Relaxed point defects in Zn4SeS3 (R3m)

Each is one defect in a periodic cell, named by the atoms that it adds and removes. Nearby atoms may have rearranged, and its site needn't be the most stable one. Unless it was free, the lattice is the bulk crystal's, which may come from another functional.

He in place of one Zn atom (HeS21Se7Zn27, charge -2), relaxed in r2SCAN:
56
Lattice="-9.6473 3.3419 0 -1.9295 10.0258 0 -1.9295 -1.114 -12.6125" pbc="T T T"
Zn -7.718 2.228 -12.572
Zn -3.862 2.245 -12.61
Zn -9.639 5.572 -12.602
Zn -5.8 5.581 -12.566
Zn -11.569 8.907 -12.592
Zn -7.725 8.905 -12.561
Zn -3.874 8.913 -12.559
S -7.728 2.224 -10.254
S -3.879 2.276 -10.293
S -9.675 5.543 -10.286
S -5.801 5.588 -10.258
S -11.559 8.904 -10.278
S -7.71 8.911 -10.253
S -3.878 8.919 -10.253
Zn -9.669 3.323 -9.475
Zn -5.805 3.377 -9.484
Zn -11.576 6.68 -9.488
Zn -9.626 10.011 -9.486
Zn -3.868 0.087 -9.411
Zn -7.782 6.654 -9.409
Zn -3.811 6.658 -9.411
He -5.8 7.807 -8.478
S -9.68 3.298 -7.154
S -5.824 3.381 -7.162
S -1.934 3.352 -7.172
S -9.61 10.033 -7.167
S -3.813 6.65 -7.14
S -7.78 6.652 -7.141
S -5.797 10.106 -7.142
Zn -7.781 4.495 -6.451
Zn -3.851 4.495 -6.45
Zn -9.619 7.772 -6.454
Zn -1.976 1.114 -6.45
Zn -5.73 1.15 -6.447
Zn -11.592 11.065 -6.442
S -5.782 7.798 -4.171
S -1.925 1.108 -4.081
S -3.869 4.444 -4.078
S -7.716 4.455 -4.081
S -9.652 7.804 -4.08
S -11.579 11.146 -4.073
S -7.732 11.142 -4.073
Zn -3.856 2.213 -3.363
Zn -9.641 5.569 -3.367
Zn -1.933 5.569 -3.368
Zn -5.785 5.661 -3.395
Zn -7.63 8.867 -3.398
Zn -3.937 8.865 -3.378
Zn -7.723 2.239 -3.348
Se -3.868 2.22 -0.891
Se -9.655 5.571 -0.896
Se -5.788 5.56 -0.899
Se -1.942 5.59 -0.902
Se -7.723 8.916 -0.907
Se -3.868 8.918 -0.89
Se -9.657 12.259 -0.878

He in place of one Zn atom (HeS21Se7Zn27), loosely relaxed in r2SCAN:
56
Lattice="-9.6473 3.3419 0 -1.9295 10.0258 0 -1.9295 -1.114 -12.6125" pbc="T T T"
Zn -7.742 2.237 -12.507
Zn -11.587 8.94 -12.49
He -3.545 -0.189 -11.655
S -12.926 11.925 -10.758
S -3.783 2.248 -10.352
S -9.557 5.476 -10.356
S -5.715 5.602 -10.352
S -7.729 8.861 -10.359
S -7.476 2.186 -10.205
S -11.464 8.717 -10.196
Zn -9.444 3.25 -9.621
Zn -7.666 6.64 -9.594
Zn -3.71 6.577 -9.62
Zn -5.632 3.433 -9.548
Zn -11.445 6.506 -9.506
Zn -9.621 9.968 -9.537
Zn -4.303 0.252 -9.424
S -9.634 3.31 -7.28
S -7.705 6.671 -7.26
S -3.842 6.694 -7.283
S -5.738 3.347 -7.202
S -1.901 3.306 -7.191
S -9.613 10.015 -7.197
S -5.757 9.996 -7.226
Zn -5.752 1.111 -6.46
Zn -1.88 1.098 -6.454
Zn -7.701 4.456 -6.516
Zn -3.809 4.472 -6.469
Zn -5.782 7.745 -6.473
Zn -9.62 7.776 -6.472
Zn -11.571 11.118 -6.492
S -7.73 4.486 -4.165
S -9.648 7.794 -4.155
S -1.947 1.113 -4.144
S -3.84 4.482 -4.139
S -5.815 7.79 -4.147
S -11.62 11.131 -4.147
S -7.718 11.146 -4.117
Zn -7.755 2.245 -3.885
Zn -3.832 2.264 -3.365
Zn -5.769 5.565 -3.356
Zn -1.89 5.559 -3.353
Zn -7.746 8.884 -3.364
Zn -9.686 5.597 -3.302
Zn -3.928 8.929 -3.302
Se -3.936 2.242 -0.926
Se -9.652 5.436 -0.945
Se -5.83 5.556 -0.924
Se -1.913 5.606 -0.924
Se -7.779 8.983 -0.932
Se -3.741 8.958 -0.946
Zn -1.862 3.324 -0.163
Zn -5.72 9.96 -0.157
Zn -7.824 6.687 -0.112
Zn -3.891 6.754 -0.115
Se -10.002 12.455 -0.095

He in place of one Zn atom (HeS21Se7Zn27, charge +2), loosely relaxed in r2SCAN:
56
Lattice="-9.6473 3.3419 0 -1.9295 10.0258 0 -1.9295 -1.114 -12.6125" pbc="T T T"
Zn -7.839 8.811 -12.534
Zn -4.002 2.053 -12.413
Zn -7.521 2.383 -12.442
Zn -5.437 5.31 -12.274
Zn -11.681 8.518 -12.291
S -9.672 5.588 -10.355
S -3.883 8.897 -10.413
S -7.701 8.947 -10.275
S -3.818 2.19 -10.196
S -7.7 2.312 -10.212
S -5.753 5.554 -10.103
S -11.589 8.965 -10.135
Zn -9.798 3.323 -9.569
Zn -7.766 6.712 -9.592
Zn -11.535 6.687 -9.455
Zn -5.669 9.941 -9.483
Zn -9.596 10.08 -9.497
Zn -5.727 3.313 -9.406
Zn -3.859 6.857 -9.421
S -7.75 6.741 -7.284
S -9.672 3.366 -7.228
S -9.658 10.071 -7.167
S -5.803 10.079 -7.167
S -1.922 3.347 -7.147
S -5.767 3.363 -7.125
S -3.854 6.736 -7.108
Zn -7.736 4.511 -6.629
Zn -3.832 4.494 -6.455
Zn -9.642 7.832 -6.473
Zn -5.831 7.845 -6.549
Zn -5.798 1.138 -6.424
Zn -1.924 1.111 -6.417
Zn -11.567 11.201 -6.408
S -7.715 4.606 -4.318
S -5.891 7.903 -4.227
S -3.859 4.514 -4.1
S -9.678 7.826 -4.12
S -7.764 11.251 -4.064
S -1.935 1.117 -4.043
S -11.546 11.225 -4.01
Zn -5.8 5.68 -3.608
Zn -7.704 2.468 -3.474
Zn -3.933 8.875 -3.49
Zn -7.798 9.006 -3.456
Zn -3.854 2.28 -3.433
Zn -9.602 5.602 -3.442
Zn -1.922 5.622 -3.45
Se -7.685 3.362 -1.054
Se -5.679 6.061 -1.082
Se -9.349 5.128 -0.991
Se -4.398 8.238 -1.012
Se -7.901 9.089 -0.975
Se -3.894 2.143 -0.924
Se -1.859 5.293 -0.927
He -1.763 8.321 -0.146
Zn -7.829 6.832 -0.045

He in place of one Zn atom (HeS21Se7Zn27, charge -1, atomic moments summing to 0.7 μB), loosely relaxed in r2SCAN:
56
Lattice="-9.6473 3.3419 0 -1.9295 10.0258 0 -1.9295 -1.114 -12.6125" pbc="T T T"
He -3.693 -0.088 -11.875
S -7.687 2.217 -10.311
S -3.818 2.196 -10.309
S -9.613 5.545 -10.326
S -5.749 5.56 -10.315
S -11.544 8.899 -10.303
S -7.674 8.889 -10.32
S -3.8 8.873 -10.27
Zn -9.667 3.286 -9.554
Zn -5.741 3.328 -9.6
Zn -11.536 6.657 -9.581
Zn -7.686 6.669 -9.584
Zn -9.595 10.007 -9.585
Zn -3.818 6.723 -9.545
Zn -5.666 9.945 -9.488
S -9.611 3.332 -7.201
S -5.76 3.328 -7.241
S -1.897 3.323 -7.23
S -3.832 6.647 -7.195
S -7.69 6.67 -7.233
S -9.619 10.01 -7.235
S -5.775 10.013 -7.165
Zn -5.776 1.111 -6.461
Zn -1.892 1.096 -6.452
Zn -7.68 4.443 -6.471
Zn -3.824 4.421 -6.466
Zn -9.615 7.783 -6.48
Zn -5.754 7.769 -6.462
Zn -11.549 11.123 -6.471
S -1.912 1.092 -4.126
S -3.844 4.438 -4.127
S -7.69 4.45 -4.145
S -9.631 7.792 -4.145
S -5.787 7.785 -4.128
S -11.553 11.123 -4.143
S -7.714 11.141 -4.118
Zn -3.827 2.204 -3.371
Zn -9.616 5.568 -3.361
Zn -5.773 5.558 -3.369
Zn -1.907 5.564 -3.394
Zn -7.706 8.911 -3.382
Zn -7.708 2.231 -3.33
Zn -3.851 8.866 -3.326
Se -9.587 5.444 -0.963
Se -3.868 2.197 -0.922
Se -1.903 5.544 -0.939
Se -5.763 5.581 -0.923
Se -7.755 8.947 -0.926
Se -3.693 8.931 -0.949
Se -9.782 12.375 -0.911
Zn -1.856 3.304 -0.054
Zn -7.763 6.657 -0.057
Zn -5.713 9.91 -0.079
Zn -5.848 3.326 -0.035
Zn -3.846 6.751 -0.044
Zn -9.691 10.139 -0.016

He in place of one Zn atom (HeS21Se7Zn27, charge +1, atomic moments summing to 0.7 μB), loosely relaxed in r2SCAN:
56
Lattice="-9.6473 3.3419 0 -1.9295 10.0258 0 -1.9295 -1.114 -12.6125" pbc="T T T"
Zn -7.733 2.26 -12.487
Zn -11.612 8.974 -12.511
He -3.511 -0.174 -11.664
S -12.921 11.933 -10.689
S -9.554 5.478 -10.354
S -5.721 5.598 -10.359
S -7.723 8.854 -10.361
S -3.786 2.25 -10.333
S -7.478 2.188 -10.203
S -11.468 8.743 -10.23
Zn -9.426 3.262 -9.574
Zn -7.662 6.643 -9.573
Zn -3.725 6.555 -9.591
Zn -5.642 3.437 -9.532
Zn -11.441 6.532 -9.515
Zn -9.616 9.968 -9.534
Zn -4.298 0.237 -9.414
S -9.635 3.312 -7.253
S -3.841 6.685 -7.27
S -5.74 3.346 -7.199
S -1.9 3.315 -7.205
S -7.704 6.669 -7.247
S -9.611 10.007 -7.203
S -5.758 9.996 -7.22
Zn -5.754 1.108 -6.463
Zn -1.887 1.107 -6.467
Zn -7.699 4.455 -6.517
Zn -3.809 4.464 -6.47
Zn -5.779 7.745 -6.477
Zn -9.621 7.774 -6.474
Zn -11.567 11.11 -6.503
S -7.713 4.472 -4.155
S -11.609 11.116 -4.15
S -1.953 1.091 -4.149
S -3.839 4.469 -4.138
S -9.644 7.777 -4.149
S -5.809 7.787 -4.149
S -7.712 11.128 -4.114
Zn -7.742 2.225 -3.899
Zn -3.832 2.253 -3.39
Zn -1.891 5.548 -3.392
Zn -9.677 5.556 -3.403
Zn -5.754 5.571 -3.385
Zn -7.737 8.874 -3.383
Zn -3.914 8.902 -3.333
Se -9.667 5.547 -0.99
Se -3.726 8.954 -0.964
Se -3.954 2.208 -0.937
Se -5.811 5.554 -0.939
Se -1.896 5.583 -0.94
Se -7.793 8.983 -0.936
Zn -1.973 3.321 -0.076
Zn -7.774 6.697 -0.079
Zn -3.892 6.745 -0.094
Zn -5.73 9.93 -0.131
Se -10.058 12.57 -0.069
